Relaxed surfaces of NaZn2GaSe4 (I-4)

Miller indices refer to the conventional cell with roughly a = 5.9 Å, c = 11.1 Å. A slab's termination, or an adsorbate's site, needn't be the most stable one. Unless it was free, the lattice is the bulk crystal's, which may come from another functional.

A (103) slab (4 Ga, 4 Na, 16 Se and 8 Zn atoms), relaxed in r2SCAN+rVV10 with the first 12 atoms held:
32
Lattice="5.7671 0 0 -2.8835 10.438 0 0 0 27.3127" pbc="T T F"
Zn 2.884 9.683 11.444
Se 4.409 1.307 11.689
Zn 0 3.269 12.251
Se -1.311 5.269 12.787
Ga 0 7.293 13.058
Se -1.526 9.139 13.448
Na 2.884 0.879 13.865
Se 1.311 3.019 14.307
Zn 2.884 4.903 14.671
Se 1.526 6.965 14.916
Zn 2.884 8.927 15.478
Se 4.456 0.49 16.015
Na 0.97 1.451 7.357
Se 3.977 2.181 7.768
Se -1.129 6.169 8.102
Zn -0.489 4.01 8.741
Zn -0.263 7.874 9.424
Se -1.415 10.013 9.423
Ga 2.935 1.502 9.834
Se 1.388 3.43 10.197
Na 3.015 5.673 10.369
Se 1.387 7.754 11.112
Ga 0.055 2.436 16.332
Se 4.369 4.395 16.562
Se -1.428 8.695 17.395
Na 0.155 6.453 17.538
Zn 2.947 0.257 18.013
Zn 2.692 4.234 18.241
Se 1.403 2.206 18.318
Ga 2.583 8.305 18.962
Se 2.061 6.083 19.573
Se 1.268 9.912 19.928
